Relaxed structures from a DFT study of gaseous Zr(OMe); name: methoxozirconium

They can include metastable forms and fragments. An ion may have rearranged or come apart. Learned potentials proposed many of the starting structures.

The neutral form of Zr(OMe) (1 C, 3 H, 1 O and 1 Zr atoms, doublet), relaxed in ωB97X-D3(BJ):
6
pbc="F F F"
Zr -0.065 -1.373 2.289
C 0.015 0.306 -0.51
O -0.022 -0.422 0.693
H -0.094 1.373 -0.297
H 0.968 0.134 -1.015
H -0.802 -0.017 -1.16

The cation of Zr(OMe) (1 C, 3 H, 1 O and 1 Zr atoms, charge +1, triplet), relaxed in ωB97X-D3(BJ):
6
pbc="F F F"
Zr 0.012 -1.375 2.255
C -0.003 0.318 -0.521
O 0.004 -0.433 0.702
H -0.122 1.372 -0.274
H 0.945 0.148 -1.031
H -0.835 -0.03 -1.131

The anion of Zr(OMe) (1 C, 3 H, 1 O and 1 Zr atoms, charge -1, triplet), relaxed in ωB97X-D3(BJ):
6
pbc="F F F"
Zr 1.034 -2.282 1.137
C -0.221 0.485 -0.243
O 0.327 -0.634 0.351
H 0.383 0.821 -1.099
H -1.238 0.286 -0.613
H -0.285 1.324 0.467
